Relaxed structures: Pm-3m TiIr3(110) on Fm-3m CdF2(110)

1 cell of TiIr3(110) on 1 of CdF2(110), with [001] along [1-10]; the film is strained by −1.0% and −1.0% in the plane and +0.7% along its normal. The learned potential PET-MAD placed the film on the substrate, for up to three pairs of terminations. DFT then relaxed up to 6 Å on each side of the interface, with the rest of the substrate held and the rest of the film rigid, and the same atoms of each slab alone.

The interface (10 Cd, 20 F, 15 Ir and 5 Ti atoms), relaxed in r2SCAN+rVV10:
50
Lattice="3.8031 0 0 0 5.3784 0 0 0 44.8" pbc="T T F"
F 0.003 1.417 6.711
F 3.801 3.964 6.705
Cd 1.903 2.69 6.902
Cd 3.802 5.378 8.552
F 1.902 1.318 8.684
F 1.9 4.059 8.688
F 3.802 1.342 10.533
F 3.801 4.034 10.533
Cd 1.901 2.689 10.568
Cd 0 0 12.434
F 1.902 1.345 12.434
F 1.902 4.034 12.434
F 0 1.345 14.335
Cd 1.902 2.689 14.335
F 0 4.034 14.335
Cd 0 0 16.237
F 1.902 1.345 16.237
F 1.902 4.034 16.237
F 0 1.345 18.139
Cd 1.902 2.689 18.139
F 0 4.034 18.139
F 1.901 1.279 19.956
F 1.902 4.009 20.076
Cd 0 5.362 20.064
F 0.003 1.485 21.779
Cd 1.904 2.627 21.848
F 0.003 4.062 22.123
F 1.903 0.575 23.125
Cd 0.002 5.356 23.968
F 1.902 3.18 24.099
Ti 1.906 3.102 25.966
Ir 1.907 0.44 26.07
Ir 0.005 1.76 27.237
Ir 0.005 4.467 27.219
Ir 1.907 3.118 28.633
Ti 1.907 0.428 28.691
Ir 0.006 1.769 29.984
Ir 0.006 4.463 29.978
Ir 1.907 0.423 31.354
Ti 1.907 3.111 31.354
Ir 0.006 1.766 32.722
Ir 0.006 4.458 32.719
Ti 1.908 0.425 34.089
Ir 1.909 3.113 34.071
Ir 0.005 1.771 35.44
Ir 0.008 4.454 35.442
Ir 1.91 0.426 36.823
Ti 1.911 3.118 36.806
Ir 0.009 1.807 38.062
Ir 0.007 4.425 38.064

The strained slab of Pm-3m TiIr3(110) alone (15 Ir and 5 Ti atoms), relaxed in r2SCAN+rVV10:
20
Lattice="3.8031 0 0 0 5.3784 0 0 0 25.6" pbc="T T F"
Ir 1.91 0.4 6.79
Ti 1.91 3.09 6.833
Ir 0.009 1.73 7.978
Ir 0.009 4.449 7.977
Ti 1.91 0.4 9.433
Ir 1.91 3.09 9.361
Ir 0.009 1.743 10.752
Ir 0.009 4.436 10.752
Ir 1.91 0.4 12.118
Ti 1.91 3.089 12.119
Ir 0.009 1.744 13.487
Ir 0.008 4.435 13.484
Ir 1.912 3.09 14.835
Ti 1.911 0.403 14.853
Ir 0.008 1.749 16.204
Ir 0.01 4.431 16.206
Ir 1.912 0.403 17.587
Ti 1.914 3.095 17.57
Ir 0.012 1.784 18.827
Ir 0.009 4.402 18.828

The interface (10 Cd, 20 F, 15 Ir and 5 Ti atoms), relaxed in r2SCAN+rVV10:
50
Lattice="3.8031 0 0 0 5.3784 0 0 0 44.8" pbc="T T F"
F 0.003 1.417 6.747
F 3.801 3.964 6.741
Cd 1.903 2.69 6.938
Cd 3.802 5.378 8.588
F 1.902 1.318 8.72
F 1.9 4.059 8.723
F 3.802 1.342 10.568
Cd 1.901 2.689 10.604
F 3.801 4.034 10.568
Cd 0 0 12.469
F 1.902 1.345 12.469
F 1.902 4.034 12.469
F 0 1.345 14.371
Cd 1.902 2.689 14.371
F 0 4.034 14.371
Cd 0 0 16.272
F 1.902 1.345 16.272
F 1.902 4.034 16.272
F 0 1.345 18.174
Cd 1.902 2.689 18.174
F 0 4.034 18.174
Cd 3.796 0 20.078
F 1.894 1.341 20.062
F 1.894 4.038 20.062
Cd 1.884 2.69 21.922
F 3.788 1.328 21.984
F 3.787 4.051 21.983
F 1.897 1.396 23.803
F 1.897 3.985 23.803
Cd 3.721 0.001 23.935
Ir 1.507 1.338 25.975
Ir 1.507 4.046 25.975
Ir 3.415 2.692 27.25
Ti 3.411 0.003 27.27
Ir 1.501 1.348 28.598
Ir 1.501 4.036 28.598
Ir 3.402 0.003 29.978
Ti 3.407 2.692 29.987
Ir 1.503 1.346 31.342
Ir 1.503 4.038 31.339
Ti 3.405 0.002 32.708
Ir 3.404 2.692 32.708
Ir 1.503 1.344 34.067
Ir 1.504 4.04 34.069
Ti 3.403 2.693 35.423
Ir 3.405 0.003 35.451
Ir 1.505 1.351 36.84
Ir 1.503 4.031 36.838
Ti 3.406 0.004 37.993
Ir 3.407 2.69 38.054

The strained slab of Pm-3m TiIr3(110) alone (15 Ir and 5 Ti atoms), relaxed in r2SCAN+rVV10:
20
Lattice="3.8031 0 0 0 5.3784 0 0 0 25.6" pbc="T T F"
Ir 1.464 1.303 6.768
Ir 1.464 4.082 6.768
Ir 3.365 2.693 8.044
Ti 3.365 0.004 8.053
Ir 1.464 1.353 9.389
Ir 1.464 4.032 9.389
Ir 3.365 0.004 10.767
Ti 3.365 2.693 10.786
Ir 1.464 1.346 12.117
Ir 1.463 4.038 12.114
Ti 3.365 0.003 13.483
Ir 3.365 2.692 13.482
Ir 1.464 1.344 14.842
Ir 1.464 4.04 14.843
Ir 3.366 0.003 16.225
Ti 3.364 2.694 16.198
Ir 1.466 1.351 17.614
Ir 1.464 4.031 17.612
Ti 3.367 0.005 18.767
Ir 3.367 2.69 18.828
